Relaxed structures from a DFT study of Cu on Sc's site at the antiphase boundary on (111) in Al3Sc (Pm-3m); with a shift of 1/2[1-10]

They can include metastable forms, forms that only their symmetry keeps from distorting, and reference structures, such as a clean host or a free molecule. Many lattices were held, and may come from another functional. Learned potentials proposed many of the starting structures, and made any amorphous part.

A periodic cell with the fault and a point defect at one site (90 Al, 1 Cu and 29 Sc atoms), relaxed in r2SCAN:
120
Lattice="8.668 -5.0045 0 0 10.0089 0 -1.3233 -0.764 23.8089" pbc="T T T"
Sc 5.719 -3.371 1.198
Al 1.385 -0.868 1.199
Al 4.277 -0.867 1.201
Al 7.165 -0.869 1.195
Al -0.059 1.633 1.199
Sc 2.83 1.634 1.215
Al 5.719 1.634 1.2
Al 1.388 4.137 1.201
Al 4.274 4.136 1.2
Al 7.164 4.136 1.197
Sc -0.06 6.639 1.198
Al 2.83 6.639 1.195
Sc 2.83 -1.705 3.545
Sc -0.062 3.303 3.545
Al 7.159 -4.2 3.569
Al 5.717 -1.708 3.567
Al 1.384 0.799 3.58
Al 4.274 0.797 3.58
Al 7.167 0.804 3.566
Al 2.828 3.303 3.58
Sc 5.719 3.302 3.55
Al 1.379 5.805 3.567
Al 4.279 5.805 3.566
Al -0.058 8.3 3.569
Al 4.276 -2.516 5.93
Al 7.192 -2.537 5.938
Sc -0.086 -0.05 5.93
Sc 5.749 -0.049 5.928
Al 7.15 2.461 5.935
Al -0.041 4.961 5.93
Sc 2.832 5.003 5.928
Al 5.706 4.961 5.935
Al 1.399 7.497 5.938
Al 2.833 0.015 5.965
Al 1.429 2.446 5.965
Al 4.237 2.446 5.986
Sc 5.725 -3.366 8.3
Al 7.151 -0.859 8.299
Al 1.424 -0.795 8.288
Al 4.246 -0.779 8.281
Al 0.024 1.631 8.288
Al 5.634 1.63 8.291
Al 1.448 4.067 8.281
Al 4.229 4.064 8.291
Al 7.19 4.151 8.295
Sc -0.053 6.641 8.3
Al 2.832 6.622 8.299
Cu 2.766 1.597 8.804
Sc 2.854 -1.715 10.568
Sc -0.058 3.329 10.568
Sc 5.771 3.332 10.57
Al 7.169 0.817 10.703
Al 4.292 5.8 10.703
Al 7.195 -4.182 10.76
Al 5.74 -1.69 10.755
Al 1.383 0.798 10.762
Al 4.302 0.822 10.769
Al 2.863 3.315 10.769
Al 1.407 5.816 10.755
Al -0.024 8.322 10.76
Al 4.369 -2.481 13.069
Al 0.039 0.022 13.144
Al 2.923 0.017 13.068
Al 5.832 0.029 13.124
Al 1.477 2.523 13.068
Al 7.258 2.519 13.07
Al 0.036 5.024 13.069
Al 2.942 5.036 13.124
Al 5.811 5.026 13.07
Sc 7.263 -2.482 13.27
Sc 4.367 2.521 13.259
Sc 1.482 7.531 13.27
Al 5.819 -3.311 15.546
Al 1.503 -0.796 15.549
Sc 4.388 -0.801 15.54
Al 7.282 -0.792 15.542
Al 0.062 1.7 15.549
Al 5.842 1.697 15.541
Sc 1.5 4.2 15.54
Al 4.391 4.211 15.541
Sc 7.278 4.202 15.536
Al 0.042 6.695 15.546
Al 2.955 6.702 15.542
Al 2.935 1.695 15.551
Al 7.281 -4.134 17.917
Al 2.94 -1.639 17.913
Al 5.838 -1.634 17.917
Sc 1.505 0.869 17.909
Al 4.392 0.871 17.916
Sc 7.282 0.868 17.905
Al 0.05 3.366 17.913
Al 2.951 3.368 17.916
Al 5.826 3.363 17.91
Al 1.503 5.873 17.917
Sc 4.393 5.873 17.905
Al 0.06 8.372 17.917
Al 4.396 -2.463 20.276
Sc 7.286 -2.467 20.29
Al 0.057 0.033 20.279
Al 2.955 0.034 20.276
Al 5.838 0.033 20.278
Al 1.507 2.542 20.276
Sc 4.394 2.537 20.291
Al 7.285 2.541 20.276
Al 0.065 5.039 20.276
Al 2.947 5.039 20.278
Al 5.843 5.038 20.276
Sc 1.507 7.544 20.29
Al 5.84 -3.3 22.642
Al 1.506 -0.799 22.647
Sc 4.397 -0.799 22.644
Al 7.284 -0.8 22.642
Al 0.061 1.704 22.647
Al 2.951 1.704 22.646
Al 5.839 1.705 22.643
Sc 1.507 4.207 22.644
Al 4.396 4.205 22.643
Sc 7.284 4.205 22.644
Al 0.062 6.708 22.642
Al 2.95 6.708 22.642

A periodic cell with the fault and a point defect at one site (90 Al, 1 Cu and 29 Sc atoms), relaxed in r2SCAN:
120
Lattice="8.668 -5.0045 0 0 10.0089 0 -1.3233 -0.764 23.8089" pbc="T T T"
Sc 5.725 -3.367 1.196
Al 1.397 -0.868 1.217
Al 4.283 -0.864 1.201
Al 7.169 -0.865 1.2
Al -0.053 1.644 1.217
Sc 2.838 1.638 1.195
Al 5.726 1.636 1.202
Al 1.394 4.141 1.201
Al 4.28 4.141 1.202
Al 7.167 4.138 1.222
Sc -0.054 6.641 1.196
Al 2.835 6.641 1.2
Sc 2.869 -1.717 3.542
Sc -0.052 3.343 3.542
Sc 5.693 3.287 3.543
Al 7.213 -4.223 3.628
Al 5.744 -1.714 3.573
Al 1.357 0.783 3.622
Al 4.263 0.793 3.571
Al 7.172 0.825 3.572
Al 2.819 3.296 3.571
Al 1.387 5.831 3.573
Al 4.3 5.799 3.572
Al -0.051 8.359 3.628
Al 7.222 -2.6 5.917
Al 4.283 -2.535 5.921
Al 2.753 -0.029 5.913
Sc 5.726 -0.034 5.933
Al 1.351 2.399 5.913
Al 4.288 2.475 5.93
Al 7.19 2.515 5.92
Al -0.054 4.976 5.921
Sc 2.834 4.975 5.933
Al 5.773 4.969 5.92
Al 1.359 7.555 5.917
Cu -0.263 -0.152 6.313
Sc 5.695 -3.355 8.306
Al 4.28 -0.852 8.276
Al 7.157 -0.881 8.281
Al 1.361 -0.842 8.254
Al -0.049 1.599 8.254
Al 5.73 1.628 8.288
Sc 2.862 1.653 8.31
Al 1.402 4.132 8.276
Al 4.275 4.148 8.288
Al 7.162 4.135 8.327
Sc -0.058 6.61 8.306
Al 2.816 6.639 8.281
Sc 2.838 -1.687 10.559
Sc -0.042 3.302 10.559
Sc 5.728 3.307 10.577
Al 1.384 0.799 10.697
Al 7.173 0.799 10.72
Al 4.278 5.812 10.72
Al 7.181 -4.196 10.773
Al 5.737 -1.69 10.767
Al 4.293 0.807 10.772
Al 2.846 3.314 10.772
Al 1.405 5.813 10.767
Al -0.043 8.317 10.773
Al 4.367 -2.477 13.071
Al 0.051 0.03 13.137
Al 2.923 0.017 13.072
Al 5.825 0.026 13.127
Al 1.476 2.523 13.072
Al 7.257 2.524 13.077
Al 0.038 5.02 13.071
Al 2.935 5.031 13.127
Al 5.814 5.022 13.077
Sc 7.26 -2.48 13.272
Sc 4.369 2.523 13.275
Sc 1.482 7.528 13.272
Al 5.82 -3.311 15.549
Al 1.504 -0.793 15.547
Sc 4.391 -0.801 15.544
Al 7.282 -0.794 15.545
Al 0.065 1.699 15.547
Al 2.93 1.692 15.55
Al 5.843 1.698 15.547
Sc 1.502 4.203 15.544
Al 4.392 4.212 15.547
Al 0.042 6.696 15.549
Al 2.953 6.703 15.545
Sc 7.278 4.202 15.55
Al 7.285 -4.133 17.922
Al 2.943 -1.638 17.917
Al 5.841 -1.634 17.92
Sc 1.505 0.869 17.908
Al 4.395 0.871 17.922
Sc 7.286 0.87 17.905
Al 0.052 3.368 17.917
Al 2.952 3.371 17.922
Al 5.828 3.365 17.918
Al 1.506 5.876 17.92
Sc 4.396 5.875 17.905
Al 0.063 8.375 17.922
Al 4.399 -2.462 20.276
Sc 7.289 -2.464 20.292
Al 0.061 0.035 20.285
Al 2.958 0.037 20.277
Al 5.841 0.036 20.279
Al 1.511 2.543 20.277
Sc 4.399 2.54 20.293
Al 7.288 2.542 20.283
Al 0.067 5.041 20.276
Al 2.952 5.041 20.279
Al 5.846 5.041 20.283
Sc 1.511 7.545 20.292
Al 5.846 -3.297 22.646
Al 1.511 -0.798 22.646
Sc 4.4 -0.796 22.648
Al 7.289 -0.795 22.642
Al 0.064 1.708 22.646
Al 2.955 1.706 22.642
Al 5.844 1.706 22.646
Sc 1.511 4.209 22.648
Al 4.399 4.208 22.646
Al 0.068 6.711 22.646
Al 2.956 6.71 22.642
Sc 7.289 4.208 22.671

A periodic cell with the fault and a point defect at one site (90 Al, 1 Cu and 29 Sc atoms), relaxed in r2SCAN:
120
Lattice="8.668 -5.0045 0 0 10.0089 0 -1.3233 -0.764 23.8089" pbc="T T T"
Al 8.596 -3.373 1.208
Sc 5.722 -3.332 1.194
Al 4.273 -0.851 1.211
Al 7.17 -0.851 1.21
Sc 2.801 1.617 1.198
Al 1.4 4.126 1.211
Sc -0.024 6.622 1.194
Al 2.848 6.635 1.21
Al 1.377 9.131 1.208
Al 5.726 1.685 1.274
Al 4.323 4.116 1.274
Al 7.13 4.116 1.272
Al 7.12 -4.273 3.564
Sc 2.828 -1.706 3.553
Al 5.718 -1.71 3.569
Al 1.387 0.801 3.568
Al 4.293 0.84 3.568
Al 7.132 0.866 3.562
Sc -0.063 3.301 3.553
Al 2.874 3.298 3.568
Al 4.316 5.743 3.562
Al 1.379 5.807 3.569
Al -0.14 8.303 3.564
Cu 5.553 3.206 3.797
Al 4.269 -2.555 5.916
Al 7.173 -2.548 5.918
Sc 5.715 -0.073 5.94
Sc -0.029 -0.016 5.941
Al 2.841 -0.036 5.918
Al 1.39 2.478 5.918
Al 4.282 2.472 5.916
Al 7.139 2.487 5.871
Al 5.723 4.938 5.871
Al -0.079 4.975 5.916
Sc 2.795 4.986 5.94
Al 1.38 7.486 5.918
Sc 5.72 -3.372 8.3
Al 1.379 -0.871 8.293
Al 4.289 -0.864 8.291
Al 7.158 -0.868 8.292
Al -0.065 1.63 8.293
Sc 2.825 1.631 8.304
Al 5.715 1.62 8.277
Al 1.396 4.146 8.291
Al 4.261 4.139 8.277
Al 7.18 4.145 8.266
Sc -0.06 6.639 8.3
Al 2.827 6.633 8.292
Sc 5.739 3.313 10.538
Sc 2.85 -1.692 10.567
Sc -0.04 3.314 10.567
Al 1.398 0.807 10.725
Al 7.172 0.805 10.717
Al 4.284 5.809 10.717
Al 7.185 -4.191 10.768
Al 5.743 -1.691 10.77
Al 4.299 0.815 10.769
Al 2.855 3.316 10.769
Al 1.407 5.819 10.77
Al -0.037 8.318 10.768
Al 4.372 -2.481 13.073
Al 0.048 0.028 13.122
Al 2.931 0.021 13.073
Al 5.828 0.027 13.125
Al 1.483 2.528 13.073
Al 7.259 2.528 13.069
Al 0.038 5.027 13.073
Al 2.938 5.033 13.125
Al 5.819 5.023 13.069
Sc 7.265 -2.479 13.272
Sc 4.378 2.528 13.276
Sc 1.485 7.531 13.272
Al 1.508 -0.792 15.549
Sc 4.393 -0.798 15.541
Al 7.286 -0.792 15.548
Al 0.068 1.702 15.549
Al 5.846 1.701 15.55
Sc 1.506 4.204 15.541
Al 4.396 4.212 15.55
Sc 7.282 4.204 15.541
Al 2.957 6.706 15.548
Al 5.825 -3.309 15.551
Al 2.936 1.695 15.552
Al 0.046 6.699 15.551
Al 7.287 -4.133 17.922
Al 2.944 -1.636 17.917
Al 5.842 -1.632 17.921
Sc 1.509 0.871 17.909
Al 4.398 0.872 17.928
Sc 7.288 0.871 17.907
Al 0.055 3.367 17.917
Al 2.954 3.373 17.928
Al 5.834 3.368 17.924
Al 1.508 5.876 17.921
Sc 4.398 5.876 17.907
Al 0.064 8.377 17.922
Al 4.401 -2.459 20.278
Sc 7.291 -2.463 20.296
Al 0.064 0.037 20.281
Al 2.957 0.037 20.284
Al 5.842 0.036 20.285
Al 1.511 2.543 20.284
Sc 4.4 2.54 20.326
Al 7.291 2.543 20.283
Al 0.071 5.041 20.278
Al 2.953 5.041 20.285
Al 5.848 5.042 20.283
Sc 1.512 7.545 20.296
Al 5.847 -3.297 22.649
Al 7.288 -0.799 22.65
Al 0.068 6.712 22.649
Al 2.952 6.711 22.65
Al 1.512 -0.799 22.651
Sc 4.399 -0.795 22.655
Al 0.064 1.709 22.651
Al 2.952 1.704 22.674
Al 5.849 1.704 22.671
Sc 1.511 4.207 22.655
Al 4.4 4.213 22.671
Sc 7.29 4.209 22.652

A periodic cell with the fault and a point defect at one site (90 Al, 1 Cu and 29 Sc atoms), relaxed in r2SCAN:
120
Lattice="8.668 -5.0045 0 0 10.0089 0 -1.3233 -0.764 23.8089" pbc="T T T"
Sc 5.717 -3.374 1.202
Al 7.163 -0.871 1.203
Al 1.417 -0.815 1.205
Al 4.238 -0.811 1.205
Al 0.003 1.634 1.205
Cu 2.799 1.616 1.167
Al 5.648 1.633 1.205
Al 1.417 4.076 1.205
Al 4.238 4.075 1.205
Al 7.162 4.135 1.205
Sc -0.063 6.638 1.202
Al 2.827 6.639 1.203
Al 1.417 0.818 3.506
Al 4.233 0.82 3.506
Al 2.827 3.255 3.506
Al 7.168 -4.195 3.564
Sc 2.824 -1.744 3.558
Al 5.698 -1.705 3.564
Al 7.15 0.81 3.561
Sc -0.098 3.317 3.558
Sc 5.747 3.318 3.559
Al 1.373 5.787 3.564
Al 4.276 5.787 3.561
Al -0.049 8.305 3.564
Al 4.272 -2.537 5.924
Al 7.168 -2.535 5.929
Sc -0.064 -0.037 5.936
Al 2.827 -0.043 5.901
Sc 5.716 -0.036 5.939
Al 1.376 2.47 5.901
Al 4.286 2.474 5.905
Al 7.161 2.464 5.925
Al -0.061 4.968 5.924
Sc 2.826 4.968 5.939
Al 5.715 4.97 5.925
Al 1.389 7.475 5.929
Sc 5.719 -3.371 8.306
Al 1.379 -0.868 8.296
Al 4.289 -0.861 8.295
Al 7.156 -0.868 8.303
Al -0.062 1.628 8.296
Sc 2.832 1.635 8.266
Al 5.718 1.628 8.296
Al 1.399 4.145 8.295
Al 4.268 4.138 8.296
Al 7.18 4.145 8.3
Sc -0.06 6.638 8.306
Al 2.827 6.631 8.303
Sc 2.85 -1.693 10.575
Sc -0.041 3.315 10.575
Sc 5.74 3.314 10.574
Al 1.396 0.806 10.706
Al 7.171 0.806 10.723
Al 4.283 5.808 10.723
Al 7.187 -4.19 10.774
Al 5.743 -1.693 10.775
Al 4.294 0.817 10.764
Al 2.854 3.311 10.764
Al 1.405 5.82 10.775
Al -0.035 8.319 10.774
Al 4.372 -2.479 13.078
Al 0.051 0.03 13.126
Al 2.928 0.02 13.073
Al 5.83 0.027 13.128
Al 1.481 2.526 13.073
Al 7.262 2.526 13.078
Al 0.039 5.026 13.078
Al 2.939 5.035 13.128
Al 5.819 5.026 13.078
Sc 7.266 -2.479 13.278
Sc 4.375 2.526 13.275
Sc 1.486 7.532 13.278
Sc 4.396 -0.8 15.543
Sc 1.506 4.207 15.543
Sc 7.285 4.206 15.545
Al 5.827 -3.309 15.556
Al 1.509 -0.792 15.559
Al 7.287 -0.791 15.553
Al 0.068 1.703 15.559
Al 2.937 1.696 15.563
Al 5.846 1.703 15.553
Al 4.398 4.212 15.553
Al 0.047 6.701 15.556
Al 2.958 6.706 15.553
Al 7.285 -4.134 17.929
Al 2.943 -1.638 17.923
Al 5.843 -1.633 17.925
Sc 1.507 0.87 17.941
Al 4.397 0.87 17.929
Sc 7.288 0.871 17.916
Al 0.053 3.368 17.923
Al 2.952 3.373 17.929
Al 5.831 3.367 17.92
Al 1.508 5.877 17.925
Sc 4.398 5.876 17.916
Al 0.062 8.376 17.929
Al 4.398 -2.463 20.287
Sc 7.289 -2.465 20.303
Al 0.057 0.033 20.309
Al 2.96 0.034 20.305
Al 5.842 0.036 20.29
Al 1.509 2.546 20.305
Sc 4.398 2.539 20.304
Al 7.288 2.541 20.286
Al 0.066 5.04 20.287
Al 2.952 5.041 20.29
Al 5.845 5.041 20.286
Sc 1.51 7.545 20.303
Sc 4.426 -0.816 22.649
Sc 1.506 4.241 22.649
Sc 7.252 4.187 22.65
Al 5.851 -3.311 22.658
Al 1.506 -0.762 22.71
Al 7.3 -0.805 22.659
Al 0.093 1.685 22.71
Al 2.918 1.684 22.71
Al 5.827 1.694 22.659
Al 4.38 4.2 22.659
Al 0.058 6.723 22.658
Al 2.953 6.724 22.659

A periodic cell with the fault and a point defect at one site (90 Al, 1 Cu and 29 Sc atoms), relaxed in r2SCAN:
120
Lattice="8.668 -5.0045 0 0 10.0089 0 -1.3233 -0.764 23.8089" pbc="T T T"
Sc 5.712 -3.373 1.204
Al 1.378 -0.872 1.21
Al 4.269 -0.871 1.209
Al 7.156 -0.871 1.208
Al -0.066 1.629 1.21
Sc 2.823 1.63 1.201
Al 5.714 1.632 1.215
Al 1.38 4.132 1.209
Al 4.27 4.133 1.215
Al 7.157 4.132 1.216
Sc -0.065 6.633 1.204
Al 2.823 6.633 1.208
Al 7.151 -4.209 3.583
Sc 2.819 -1.708 3.566
Al 5.709 -1.711 3.579
Al 1.378 0.796 3.573
Al 4.261 0.799 3.58
Al 7.158 0.799 3.582
Sc -0.07 3.296 3.566
Al 2.822 3.292 3.58
Sc 5.712 3.299 3.597
Al 1.372 5.8 3.579
Al 4.271 5.801 3.582
Al -0.07 8.298 3.583
Al 4.264 -2.542 5.941
Al 7.161 -2.535 5.949
Al 2.82 -0.042 5.936
Al 1.373 2.464 5.936
Al -0.07 4.965 5.942
Al 1.384 7.47 5.949
Sc -0.077 -0.044 5.966
Sc 5.709 -0.032 5.955
Al 4.276 2.47 5.971
Al 7.149 2.464 5.977
Sc 2.826 4.961 5.955
Al 5.708 4.961 5.977
Sc 5.71 -3.334 8.316
Al 1.349 -0.882 8.331
Al 4.287 -0.84 8.316
Al 7.143 -0.843 8.321
Al -0.09 1.611 8.331
Sc 2.781 1.607 8.291
Al 1.415 4.134 8.316
Sc -0.033 6.613 8.316
Al 2.841 6.609 8.321
Al 5.699 1.677 8.401
Al 4.301 4.099 8.4
Al 7.126 4.116 8.435
Sc 2.866 -1.702 10.578
Sc -0.042 3.333 10.578
Al 1.4 0.809 10.719
Al 4.323 0.887 10.738
Al 7.128 0.9 10.74
Al 2.929 3.301 10.738
Al 4.344 5.721 10.739
Al 7.19 -4.206 10.772
Al 5.749 -1.685 10.773
Cu 5.983 3.44 10.814
Al 1.415 5.822 10.773
Al -0.045 8.33 10.773
Al 4.374 -2.47 13.057
Al 0.06 0.034 13.115
Al 2.95 0.043 13.055
Al 5.847 0.021 13.106
Al 1.513 2.533 13.055
Al 7.277 2.536 13.08
Al 0.048 5.022 13.057
Al 5.836 5.032 13.078
Al 2.943 5.052 13.105
Sc 4.425 2.554 13.202
Sc 7.274 -2.494 13.257
Sc 1.478 7.546 13.258
Al 5.826 -3.308 15.537
Al 1.511 -0.788 15.531
Sc 4.397 -0.796 15.531
Al 7.289 -0.79 15.529
Al 0.073 1.702 15.531
Al 2.948 1.701 15.507
Al 5.839 1.702 15.528
Sc 1.51 4.205 15.531
Al 4.394 4.205 15.528
Sc 7.279 4.202 15.523
Al 0.049 6.699 15.538
Al 2.96 6.707 15.529
Al 7.285 -4.134 17.911
Al 2.944 -1.636 17.908
Al 5.843 -1.635 17.912
Sc 1.509 0.871 17.89
Al 4.397 0.875 17.907
Sc 7.285 0.868 17.895
Al 0.056 3.367 17.907
Al 2.957 3.37 17.907
Al 5.83 3.365 17.908
Al 1.506 5.876 17.912
Sc 4.395 5.874 17.895
Al 0.062 8.376 17.911
Al 4.396 -2.463 20.272
Sc 7.285 -2.467 20.289
Al 0.056 0.032 20.273
Al 2.953 0.034 20.272
Al 5.837 0.034 20.275
Al 1.506 2.54 20.272
Sc 4.395 2.537 20.292
Al 7.284 2.54 20.272
Al 0.065 5.038 20.272
Al 2.948 5.038 20.275
Al 5.842 5.037 20.272
Sc 1.506 7.541 20.289
Al 5.836 -3.303 22.647
Al 1.502 -0.801 22.646
Sc 4.391 -0.799 22.649
Al 7.281 -0.801 22.647
Al 0.057 1.701 22.646
Al 2.948 1.702 22.648
Al 5.836 1.702 22.649
Sc 1.504 4.202 22.649
Al 4.392 4.203 22.649
Sc 7.28 4.203 22.649
Al 0.058 6.705 22.647
Al 2.947 6.706 22.647

A periodic cell with the fault and a point defect at one site (90 Al, 1 Cu and 29 Sc atoms), relaxed in r2SCAN:
120
Lattice="8.668 -5.0045 0 0 10.0089 0 -1.3233 -0.764 23.8089" pbc="T T T"
Sc 5.72 -3.37 1.203
Al 1.385 -0.867 1.205
Al 4.278 -0.866 1.206
Al 7.166 -0.869 1.201
Al -0.059 1.634 1.205
Sc 2.83 1.634 1.221
Al 5.72 1.634 1.205
Al 1.388 4.138 1.207
Al 4.275 4.137 1.205
Al 7.165 4.137 1.202
Sc -0.059 6.64 1.204
Al 2.83 6.64 1.201
Sc 2.831 -1.705 3.55
Al 7.16 -4.2 3.575
Al 5.718 -1.708 3.572
Al 1.386 0.799 3.587
Al 4.275 0.797 3.585
Al 7.168 0.803 3.572
Sc -0.06 3.303 3.553
Al 2.829 3.302 3.588
Sc 5.721 3.302 3.555
Al 1.38 5.805 3.574
Al 4.281 5.805 3.572
Al -0.057 8.3 3.575
Al 4.278 -2.517 5.935
Al 7.193 -2.536 5.944
Sc -0.084 -0.049 5.936
Sc 5.749 -0.048 5.933
Al 7.152 2.462 5.94
Al -0.041 4.96 5.936
Sc 2.833 5.004 5.933
Al 5.706 4.96 5.94
Al 1.399 7.499 5.943
Al 2.836 0.011 5.97
Al 1.435 2.443 5.979
Al 4.242 2.445 5.991
Sc 5.723 -3.367 8.304
Al 7.149 -0.857 8.302
Al 1.428 -0.786 8.296
Al 4.242 -0.772 8.287
Al -0.005 1.631 8.293
Al 5.633 1.633 8.295
Al 1.434 4.093 8.286
Al 4.225 4.063 8.299
Al 7.19 4.151 8.301
Sc -0.052 6.644 8.306
Al 2.832 6.625 8.305
Cu 2.598 1.739 8.811
Sc 2.852 -1.713 10.575
Sc -0.059 3.331 10.572
Sc 5.768 3.334 10.576
Al 4.273 0.84 10.739
Al 7.163 0.819 10.709
Al 4.292 5.805 10.709
Al 7.189 -4.179 10.767
Al 5.737 -1.687 10.758
Al 1.373 0.792 10.784
Al 2.861 3.337 10.794
Al 1.403 5.821 10.764
Al -0.028 8.323 10.766
Al 4.366 -2.479 13.073
Al 2.923 0.021 13.07
Al 5.824 0.033 13.117
Al 1.474 2.527 13.08
Al 7.255 2.521 13.076
Al 0.033 5.027 13.076
Al 2.938 5.042 13.134
Al 5.809 5.029 13.076
Al 0.033 0.024 13.154
Sc 7.26 -2.479 13.274
Sc 4.364 2.524 13.264
Sc 1.479 7.534 13.276
Sc 4.386 -0.797 15.543
Al 7.278 -0.787 15.546
Al 5.84 1.7 15.546
Sc 1.497 4.204 15.548
Al 4.388 4.214 15.547
Sc 7.275 4.205 15.544
Al 2.953 6.706 15.549
Al 5.816 -3.307 15.552
Al 1.501 -0.792 15.555
Al 0.059 1.703 15.555
Al 2.933 1.698 15.558
Al 0.039 6.698 15.553
Al 7.279 -4.131 17.923
Al 2.939 -1.636 17.918
Al 5.836 -1.631 17.922
Sc 1.503 0.872 17.916
Al 4.391 0.874 17.922
Sc 7.28 0.87 17.911
Al 0.048 3.368 17.919
Al 2.949 3.371 17.922
Al 5.824 3.366 17.916
Al 1.502 5.876 17.923
Sc 4.391 5.876 17.911
Al 0.059 8.375 17.923
Al 4.395 -2.461 20.281
Sc 7.285 -2.465 20.296
Al 0.057 0.035 20.285
Al 2.954 0.036 20.282
Al 5.837 0.035 20.284
Al 1.506 2.544 20.282
Sc 4.393 2.539 20.296
Al 7.284 2.543 20.281
Al 0.064 5.041 20.282
Al 2.947 5.041 20.284
Al 5.842 5.041 20.281
Sc 1.506 7.546 20.295
Al 5.84 -3.299 22.648
Sc 4.396 -0.797 22.649
Al 7.284 -0.798 22.648
Al 5.84 1.706 22.648
Sc 1.506 4.208 22.649
Al 4.396 4.206 22.648
Sc 7.283 4.207 22.65
Al 0.062 6.709 22.648
Al 2.95 6.71 22.647
Al 1.506 -0.798 22.653
Al 0.06 1.705 22.654
Al 2.951 1.705 22.652

A periodic cell with the fault and a point defect at one site (90 Al, 1 Cu and 29 Sc atoms), relaxed in r2SCAN:
120
Lattice="8.668 -5.0045 0 0 10.0089 0 -1.3233 -0.764 23.8089" pbc="T T T"
Sc 5.719 -3.364 1.197
Al 1.391 -0.865 1.223
Al 4.277 -0.861 1.205
Al 7.164 -0.862 1.202
Al -0.059 1.647 1.218
Sc 2.832 1.641 1.199
Al 5.721 1.638 1.206
Al 1.388 4.144 1.203
Al 4.275 4.144 1.205
Al 7.162 4.141 1.226
Sc -0.059 6.645 1.202
Al 2.829 6.643 1.205
Sc 2.862 -1.714 3.547
Sc -0.058 3.343 3.543
Sc 5.69 3.291 3.547
Al 7.203 -4.214 3.625
Al 5.736 -1.708 3.573
Al 1.348 0.79 3.625
Al 4.255 0.795 3.575
Al 7.166 0.825 3.575
Al 2.815 3.299 3.574
Al 1.382 5.832 3.576
Al 4.296 5.8 3.574
Al -0.058 8.365 3.643
Al 7.22 -2.601 5.917
Al 4.28 -2.536 5.928
Al 2.739 -0.032 5.922
Sc 5.715 -0.035 5.938
Al 1.347 2.405 5.913
Al 4.283 2.475 5.934
Al 7.167 2.482 5.919
Al -0.058 4.972 5.922
Sc 2.837 4.973 5.937
Al 5.809 4.97 5.925
Al 1.384 7.51 5.922
Cu -0.108 9.592 6.339
Al -0.052 1.572 8.222
Sc 5.698 -3.358 8.31
Al 1.39 -0.86 8.304
Al 4.28 -0.857 8.285
Al 7.158 -0.885 8.282
Sc 2.86 1.649 8.312
Al 5.728 1.62 8.294
Al 1.403 4.127 8.279
Al 4.28 4.143 8.29
Al 7.159 4.139 8.327
Sc -0.057 6.61 8.307
Al 2.821 6.627 8.293
Sc 2.848 -1.7 10.575
Sc -0.039 3.288 10.555
Sc 5.732 3.299 10.581
Al 1.389 0.79 10.703
Al 7.176 0.79 10.721
Al 4.284 5.802 10.725
Al 7.185 -4.205 10.773
Al 5.743 -1.697 10.772
Al 4.296 0.801 10.778
Al 2.847 3.307 10.774
Al 1.406 5.803 10.771
Al -0.039 8.307 10.78
Al 4.37 -2.483 13.078
Al 0.053 0.025 13.141
Al 2.925 0.013 13.078
Al 5.826 0.022 13.132
Al 1.478 2.518 13.075
Al 7.258 2.518 13.081
Al 0.04 5.014 13.073
Al 2.937 5.027 13.132
Al 5.817 5.017 13.081
Sc 7.263 -2.485 13.274
Sc 4.371 2.519 13.278
Sc 1.483 7.522 13.278
Sc 4.391 -0.804 15.549
Al 7.282 -0.798 15.549
Sc 1.502 4.201 15.547
Al 5.82 -3.314 15.552
Al 1.504 -0.796 15.552
Al 0.065 1.696 15.551
Al 2.93 1.689 15.553
Al 5.843 1.695 15.552
Al 4.392 4.209 15.551
Sc 7.278 4.199 15.554
Al 0.042 6.692 15.553
Al 2.953 6.7 15.551
Al 7.284 -4.135 17.926
Al 2.941 -1.64 17.921
Al 5.84 -1.635 17.924
Sc 1.504 0.868 17.912
Al 4.394 0.87 17.926
Sc 7.285 0.869 17.91
Al 0.051 3.366 17.921
Al 2.951 3.37 17.926
Al 5.827 3.364 17.922
Al 1.505 5.874 17.924
Sc 4.396 5.873 17.909
Al 0.062 8.374 17.926
Al 4.396 -2.462 20.28
Sc 7.287 -2.464 20.295
Al 0.058 0.035 20.289
Al 2.955 0.037 20.281
Al 5.839 0.036 20.283
Al 1.508 2.544 20.281
Sc 4.397 2.54 20.298
Al 7.286 2.542 20.286
Al 0.065 5.041 20.28
Al 2.949 5.041 20.283
Al 5.844 5.041 20.286
Sc 1.508 7.545 20.296
Al 5.842 -3.295 22.649
Al 7.285 -0.793 22.646
Al 0.06 1.709 22.649
Al 2.952 1.707 22.646
Al 5.839 1.707 22.65
Al 4.396 4.209 22.649
Al 2.951 6.711 22.646
Al 1.507 -0.797 22.65
Sc 4.395 -0.795 22.652
Sc 1.506 4.21 22.651
Sc 7.285 4.21 22.673
Al 0.064 6.713 22.65
